Relaxed crystal structures

Sc5Ge4 (Pnma), relaxed in PBEsol:
{"group": "Pnma", "cell": {"a": 7.005, "b": 13.639, "c": 7.199}, "sites": [["Sc", "4c", 0.1869, 0.25, -0.0004], ["Sc", "8d", 0.0086, 0.0962, 0.6788], ["Sc", "8d", 0.1467, 0.6234, 0.8322], ["Ge", "4c", 0.0529, 0.25, 0.3849], ["Ge", "4c", 0.3164, 0.25, 0.6435], ["Ge", "8d", 0.1937, 0.0405, 0.0365]]}

Zr5Si4 (Pnma), relaxed in r2SCAN:
{"group": "Pnma", "cell": {"a": 6.936, "b": 13.565, "c": 7.092}, "sites": [["Zr", "4c", 0.1582, 0.25, -0.0016], ["Zr", "8d", -0.0118, 0.0992, 0.6786], ["Zr", "8d", 0.1679, 0.6235, 0.8232], ["Si", "4c", 0.0354, 0.25, 0.3902], ["Si", "4c", 0.2843, 0.25, 0.6321], ["Si", "8d", 0.1638, 0.0393, 0.0294]]}

V5Si4 (Pnma), relaxed in r2SCAN:
{"group": "Pnma", "cell": {"a": 6.181, "b": 12.211, "c": 6.289}, "sites": [["V", "4c", 0.1579, 0.25, 0.0146], ["V", "8d", 0.01, 0.0887, 0.6785], ["V", "8d", 0.163, 0.6267, 0.836], ["Si", "4c", 0.0342, 0.25, 0.3986], ["Si", "4c", 0.3055, 0.25, 0.6616], ["Si", "8d", 0.1791, 0.0388, 0.0372]]}
